Relaxed point defects in CuGaSe2 (I-42d)

Each is one defect in a periodic cell, named by the atoms that it adds and removes. Nearby atoms may have rearranged, and its site needn't be the most stable one. Unless it was free, the lattice is the bulk crystal's, which may come from another functional.

One Se vacancy (Cu16Ga16Se31), relaxed in r2SCAN:
63
Lattice="-11.2162 0 0 0 -11.2162 0 16.8243 16.8243 11.0973" pbc="T T T"
Ga -2.842 -8.405 0.02
Ga -8.396 -2.797 0.022
Ga -8.46 -8.818 0.4
Se -7.009 -7.038 1.386
Se -1.405 -6.954 1.351
Se -4.264 -4.206 1.387
Se 1.385 -4.206 1.387
Se -1.405 -1.458 1.424
Se -7.009 -1.375 1.388
Se -4.254 1.402 1.387
Ga 2.757 0.406 2.375
Ga -2.81 -5.565 2.791
Ga 2.82 -5.616 2.753
Cu -5.638 -2.787 2.778
Cu 0.089 -2.77 2.832
Ga -2.842 -0.007 2.755
Cu -5.594 2.851 2.795
Cu -0.351 3.106 3.079
Se 1.492 -1.224 3.99
Se 4.209 1.455 4.128
Se -1.377 -4.151 4.163
Se 4.182 -4.177 4.163
Se -4.218 -1.426 4.162
Se -1.436 1.374 4.18
Se -4.178 4.208 4.188
Se 1.417 4.186 4.178
Cu 2.761 -2.696 5.46
Ga 0.05 -0.035 5.517
Ga 5.574 0.01 5.518
Ga 5.606 5.628 5.549
Cu 2.825 2.784 5.555
Cu 8.398 2.781 5.584
Ga 0.002 5.626 5.562
Cu 8.414 8.422 5.556
Se 1.425 1.395 6.931
Se 4.193 4.208 6.933
Se 9.801 4.204 6.939
Se 7.033 7.018 6.941
Se 1.427 7.069 6.902
Se 4.197 9.81 6.937
Se 9.806 9.818 6.934
Se 7.035 1.343 6.97
Ga 5.61 2.786 8.31
Ga 11.214 2.784 8.323
Cu 2.79 5.631 8.287
Cu 8.433 5.628 8.317
Cu 2.806 11.207 8.315
Ga 5.658 8.447 8.355
Ga 11.182 8.402 8.353
Cu 8.369 11.108 8.412
Se 7.025 4.226 9.693
Se 12.646 4.204 9.684
Se 4.172 7.038 9.691
Se 9.817 6.958 9.743
Se 12.606 9.838 9.709
Se 4.231 12.563 9.708
Se 9.79 12.589 9.709
Se 7.1 9.636 9.882
Cu 5.257 5.306 10.792
Cu 5.697 11.182 11.039
Cu 11.186 11.199 11.094
Ga 14.014 13.977 11.08
Cu 11.231 16.778 11.076
